Relaxed structures: Fddd TiGe2(010) on Fm-3m DyH2(111)

4 cells of TiGe2(010) on 7 of DyH2(111), with [101] along [2-31]; the film is strained by −3.6% and −4.2% in the plane and +2.2% along its normal. The learned potential PET-MAD placed the film on the substrate, for up to three pairs of terminations. DFT then relaxed up to 6 Å on each side of the interface, with the rest of the substrate held and the rest of the film rigid, and the same atoms of each slab alone.

The interface (28 Dy, 48 Ge, 56 H and 24 Ti atoms), relaxed in r2SCAN+rVV10:
156
Lattice="-1.8273 9.4947 0 -7.309 -6.3298 0 0 0 38.4" pbc="T T F"
H -7.315 -4.216 6.999
H -5.488 -1.051 6.999
H -1.833 -1.051 6.999
H -7.315 2.114 6.999
H -3.661 2.114 6.999
H -5.488 5.279 6.999
H -1.833 5.279 6.999
Dy -5.489 -3.168 7.93
Dy -7.316 -0.003 7.93
Dy -3.662 -0.003 7.93
Dy -0.007 -0.003 7.93
Dy -5.489 3.161 7.93
Dy -1.835 3.162 7.93
Dy -3.662 6.326 7.93
H -7.321 -2.113 8.61
H -3.666 -2.113 8.61
H -5.493 1.052 8.61
H -1.839 1.052 8.61
H -7.321 4.217 8.61
H -3.666 4.217 8.61
H -1.839 7.382 8.61
H -5.49 -3.166 10.119
H -7.317 -0.001 10.119
H -3.663 -0.001 10.119
H -0.009 -0.001 10.119
H -5.49 3.164 10.119
H -1.836 3.164 10.119
H -3.663 6.329 10.119
Dy -7.316 -2.113 10.898
Dy -3.661 -2.113 10.898
Dy -5.489 1.052 10.898
Dy -1.834 1.052 10.898
Dy -7.316 4.216 10.898
Dy -3.661 4.216 10.898
Dy -1.834 7.381 10.898
H -7.317 -4.221 11.646
H -5.49 -1.056 11.646
H -1.835 -1.056 11.646
H -7.317 2.109 11.646
H -3.662 2.109 11.646
H -5.49 5.274 11.646
H -1.835 5.274 11.646
H -7.303 -2.121 13.113
H -3.637 -2.11 13.133
H -1.835 1.05 13.127
H -5.482 1.065 13.146
H -7.299 4.226 13.149
H -3.621 4.218 13.15
H -1.806 7.392 13.158
Dy -5.484 -1.072 13.824
Dy -3.631 2.092 13.84
Dy -5.445 5.282 13.816
Dy -7.343 -4.225 13.852
Dy -1.805 -1.041 13.872
Dy -7.31 2.125 13.864
Dy -1.772 5.27 13.861
H -5.466 -3.193 14.505
H -3.648 -0.011 14.609
H -1.835 3.169 14.625
H -7.3 0.026 14.669
H -9.126 3.149 14.727
H -5.459 3.17 14.706
H -3.611 6.337 14.673
H -5.484 -1.086 16.039
H -7.372 -4.206 16.122
H -1.772 -1.019 16.12
H -5.476 1.063 16.138
H -3.546 2.075 16.121
H -5.449 5.289 16.122
H -7.361 2.098 16.185
H -7.313 4.192 16.174
H -3.612 4.219 16.204
H -1.706 5.291 16.156
Dy -5.46 -3.146 16.657
Dy -3.651 -0.042 16.832
Dy -1.79 3.173 16.826
Dy -7.289 0.033 16.913
Dy -5.461 3.132 16.94
Dy -3.642 6.314 16.924
Dy -9.099 3.19 17.041
H -3.655 -2.134 17.141
H -1.815 7.394 17.185
H -7.011 -2.05 17.811
H -1.935 1.195 17.754
Ge -5.522 0.665 19.008
Ge -5.584 -4.519 19.096
Ge -3.277 3.839 19.13
Ge -2.088 -1.184 19.177
Ti -6.149 -1.925 19.661
Ti -2.6 1.293 19.659
Ti -7.022 2.709 20.034
Ti -3.403 6.066 20.195
Ge -0.244 0.426 20.254
Ge -1.057 5.322 20.265
Ge -3.93 -2.685 20.489
Ge -4.7 2.144 20.828
Ge -0.698 2.841 20.901
Ge -4.318 -0.347 21.203
Ge -5.268 4.485 21.27
Ge -1.559 7.624 21.309
Ti -5.745 -4.283 21.899
Ti -2.911 3.718 21.924
Ti -2.048 -1.094 21.967
Ti -6.557 0.522 21.967
Ge -6.207 -1.914 22.599
Ge -2.441 1.318 22.66
Ge -7.061 2.881 22.786
Ge -3.417 6.045 22.838
Ge -3.917 -2.678 23.412
Ge -0.211 0.501 23.423
Ge -1.101 5.264 23.392
Ge -4.744 2.088 23.508
Ti -4.314 -0.298 24.148
Ti -0.659 2.88 24.141
Ti -5.23 4.46 24.206
Ti -1.568 7.624 24.18
Ge -5.684 -4.247 24.886
Ge -2.03 -1.082 24.886
Ge -6.598 0.501 24.886
Ge -2.943 3.666 24.886
Ge -6.14 -1.872 25.611
Ge -2.486 1.292 25.611
Ge -7.054 2.875 25.611
Ge -3.4 6.04 25.611
Ti -3.857 -2.662 26.351
Ti -0.203 0.503 26.351
Ti -4.771 2.085 26.351
Ti -1.116 5.25 26.351
Ge -4.317 -0.29 27.092
Ge -0.662 2.875 27.092
Ge -5.23 4.458 27.092
Ge -1.576 7.623 27.092
Ge -5.687 -4.244 27.775
Ge -2.032 -1.079 27.775
Ge -6.6 0.503 27.775
Ge -2.946 3.668 27.775
Ti -6.143 -1.872 28.463
Ti -2.489 1.293 28.463
Ti -7.057 2.876 28.463
Ti -3.402 6.041 28.463
Ge -3.858 -2.664 29.358
Ge -0.203 0.501 29.358
Ge -4.771 2.084 29.358
Ge -1.117 5.249 29.358
Ge -4.311 -0.288 30.018
Ge -0.656 2.877 30.018
Ge -5.224 4.459 30.018
Ge -1.57 7.624 30.018
Ti -5.683 -4.251 30.571
Ti -2.029 -1.087 30.571
Ti -6.597 0.496 30.571
Ti -2.942 3.661 30.571
Ge -6.127 -1.875 31.372
Ge -2.472 1.29 31.372
Ge -7.04 2.872 31.372
Ge -3.386 6.037 31.372

The strained slab of Fddd TiGe2(010) alone (48 Ge and 24 Ti atoms), relaxed in r2SCAN+rVV10:
72
Lattice="-1.8273 9.4947 0 -7.309 -6.3298 0 0 0 25.6" pbc="T T F"
Ge -5.649 -4.243 6.692
Ge -1.991 -1.077 6.691
Ge -6.558 0.505 6.693
Ge -2.907 3.67 6.694
Ti -6.1 -1.869 7.476
Ti -2.446 1.295 7.476
Ti -7.013 2.878 7.476
Ti -3.358 6.044 7.476
Ge -3.821 -2.673 7.972
Ge -0.167 0.491 7.976
Ge -4.735 2.072 7.98
Ge -1.079 5.239 7.977
Ge -4.266 -0.295 8.689
Ge -0.611 2.87 8.686
Ge -5.179 4.454 8.681
Ge -1.524 7.619 8.685
Ti -5.638 -4.249 9.589
Ti -1.984 -1.084 9.589
Ti -6.552 0.499 9.589
Ti -2.898 3.664 9.589
Ge -6.097 -1.875 10.27
Ge -2.442 1.29 10.271
Ge -7.01 2.873 10.27
Ge -3.357 6.037 10.27
Ge -3.813 -2.667 10.987
Ge -0.158 0.498 10.987
Ge -4.726 2.081 10.987
Ge -1.072 5.246 10.987
Ti -4.271 -0.293 11.686
Ti -0.616 2.872 11.687
Ti -5.185 4.455 11.686
Ti -1.53 7.62 11.686
Ge -5.64 -4.249 12.437
Ge -1.985 -1.084 12.437
Ge -6.553 0.498 12.437
Ge -2.899 3.663 12.437
Ge -6.096 -1.875 13.163
Ge -2.442 1.29 13.163
Ge -7.01 2.872 13.163
Ge -3.355 6.037 13.163
Ti -3.813 -2.665 13.902
Ti -0.158 0.5 13.902
Ti -4.726 2.083 13.902
Ti -1.072 5.247 13.902
Ge -4.272 -0.292 14.644
Ge -0.618 2.873 14.644
Ge -5.186 4.455 14.644
Ge -1.531 7.62 14.644
Ge -5.642 -4.247 15.327
Ge -1.988 -1.082 15.327
Ge -6.556 0.501 15.327
Ge -2.901 3.666 15.327
Ti -6.099 -1.874 16.015
Ti -2.444 1.291 16.015
Ti -7.012 2.873 16.015
Ti -3.358 6.038 16.015
Ge -3.813 -2.666 16.909
Ge -0.159 0.499 16.909
Ge -4.727 2.081 16.909
Ge -1.072 5.246 16.909
Ge -4.266 -0.291 17.569
Ge -0.612 2.874 17.569
Ge -5.18 4.457 17.569
Ge -1.525 7.621 17.569
Ti -5.638 -4.254 18.122
Ti -1.984 -1.089 18.122
Ti -6.552 0.493 18.122
Ti -2.898 3.658 18.122
Ge -6.082 -1.878 18.923
Ge -2.428 1.287 18.923
Ge -6.996 2.87 18.923
Ge -3.341 6.035 18.923
